Relaxed point defects in Sb2SiTe4 (R-3m)

Each is one defect in a periodic cell, named by the atoms that it adds and removes. Nearby atoms may have rearranged, and its site needn't be the most stable one. Unless it was free, the lattice is the bulk crystal's, which may come from another functional.

One interstitial B atom (BSb14Si7Te28, charge +1), relaxed in r2SCAN+rVV10:
50
Lattice="-10.5496 3.6545 0 -2.1099 10.9635 0 0 -4.8727 -13.7572" pbc="T T T"
Si -6.43 -1.194 -13.7
Si -8.403 2.435 -13.688
Si -4.226 2.434 -13.719
Si -6.477 5.983 -13.686
Si -2.12 5.982 -13.658
B -1.812 -0.873 -12.305
Te -10.427 4.04 -12.213
Te -8.426 7.344 -12.187
Te -8.463 -0.011 -12.137
Te -6.365 3.569 -12.093
Te -2.051 3.642 -12.119
Te -4.372 6.882 -12.083
Te -3.966 -0.019 -11.986
Sb -0.638 -2.169 -10.681
Sb -6.461 8.508 -9.985
Sb -10.684 8.585 -9.976
Sb -6.454 1.233 -9.902
Sb -4.201 4.8 -9.941
Sb -2.181 1.299 -9.769
Sb -8.425 4.881 -9.846
Te -2.118 -1.279 -8.299
Te -8.474 2.425 -8.325
Te -2.134 6.125 -8.341
Te -6.256 6.074 -8.196
Te -8.48 9.719 -8.236
Te -4.266 2.334 -8.101
Te -10.484 6.12 -8.14
Te -8.403 7.335 -5.457
Te -10.558 10.951 -5.455
Te -4.209 -0.059 -5.402
Te -10.548 3.629 -5.423
Te -2.129 3.611 -5.427
Te -6.294 3.663 -5.432
Te -4.202 7.3 -5.421
Sb -8.322 4.859 -3.767
Sb -6.349 1.14 -3.717
Sb -2.101 1.188 -3.66
Sb -4.177 4.875 -3.655
Sb -10.506 8.495 -3.733
Sb -2.11 8.575 -3.695
Sb -6.272 8.49 -3.618
Te -8.403 2.532 -1.658
Te -2.071 6.043 -1.603
Te -10.542 6.096 -1.589
Te -6.288 6.094 -1.579
Te -4.192 9.69 -1.59
Te -8.441 9.757 -1.645
Te -4.132 2.434 -1.528
Si -2.015 3.618 -0.514
Si -10.453 11.124 -0.016

One interstitial B atom (BSb14Si7Te28, charge +2, atomic moments summing to 0.5 μB), loosely relaxed in r2SCAN+rVV10:
50
Lattice="-10.5496 3.6545 0 -2.1099 10.9635 0 0 -4.8727 -13.7572" pbc="T T T"
Si -10.532 -1.145 -13.756
Si -10.465 5.994 -13.716
Te -8.425 0.018 -12.187
Te -4.205 -0.009 -12.166
Te -10.535 3.639 -12.173
Te -8.443 7.3 -12.17
Te -4.192 7.299 -12.167
Te -6.302 3.626 -12.119
Te -2.103 3.675 -12.124
Sb -2.22 1.171 -10.226
Sb -6.348 1.321 -10.156
Sb -4.149 4.869 -10.164
Sb -8.48 4.874 -10.123
Sb -6.325 8.524 -10.123
Sb -10.578 8.588 -10.129
Sb -10.577 1.23 -10.026
Te -8.4 2.443 -8.361
Te -4.187 2.432 -8.403
Te -2.093 -1.185 -8.35
Te -2.078 6.096 -8.333
Te -10.368 6.201 -8.247
Te -6.51 6.185 -8.227
Te -8.381 9.528 -8.218
B -8.431 7.306 -7.514
Te -6.345 3.614 -5.465
Te -4.248 7.317 -5.492
Te -10.576 10.957 -5.464
Te -4.221 -0.018 -5.448
Te -10.556 3.635 -5.448
Te -2.15 3.672 -5.443
Te -8.492 7.281 -5.262
Sb -6.301 1.183 -3.697
Sb -2.092 1.232 -3.703
Sb -4.223 4.882 -3.728
Sb -2.098 8.515 -3.721
Sb -8.41 4.692 -3.632
Sb -10.672 8.618 -3.611
Sb -6.189 8.574 -3.649
Te -8.447 2.401 -1.607
Te -4.219 2.442 -1.626
Te -10.526 6.081 -1.623
Te -6.331 6.088 -1.574
Te -2.138 6.063 -1.62
Te -8.434 9.753 -1.599
Te -4.218 9.759 -1.618
Si -2.102 3.635 -0.062
Si -6.32 11.056 -0.071
Si -6.388 3.651 -0.046
Si -8.458 7.284 -0.037
Si -4.308 7.337 -0.013
